Relaxed structures from a DFT study of gaseous GaH2(OH); name: dihydrido(hydroxo)gallium

They can include metastable forms and fragments. An ion may have rearranged or come apart. Learned potentials proposed many of the starting structures.

The neutral form of GaH2(OH) (1 Ga, 3 H and 1 O atoms, singlet), relaxed in ωB97X-D3(BJ):
5
pbc="F F F"
Ga 0.411 -0.216 -0.297
H 0.823 -1.685 -0.588
H 1.093 1.099 -0.794
O -1.035 -0.052 0.745
H -1.292 0.853 0.935

The cation of GaH2(OH) (1 Ga, 3 H and 1 O atoms, charge +1, doublet), relaxed in ωB97X-D3(BJ):
5
pbc="F F F"
Ga 0.659 -0.186 -0.485
H 0.716 -1.705 -0.315
H 1.089 1.212 -0.93
O -1.121 0.228 0.4
H -1.342 0.451 1.331

The anion of GaH2(OH) (1 Ga, 3 H and 1 O atoms, charge -1, doublet), relaxed in ωB97X-D3(BJ):
5
pbc="F F F"
Ga 0.645 -0.184 0.102
H 0.884 -1.643 -0.551
H 1.045 1.058 -0.877
O -1.193 -0.067 0.532
H -1.38 0.836 0.795
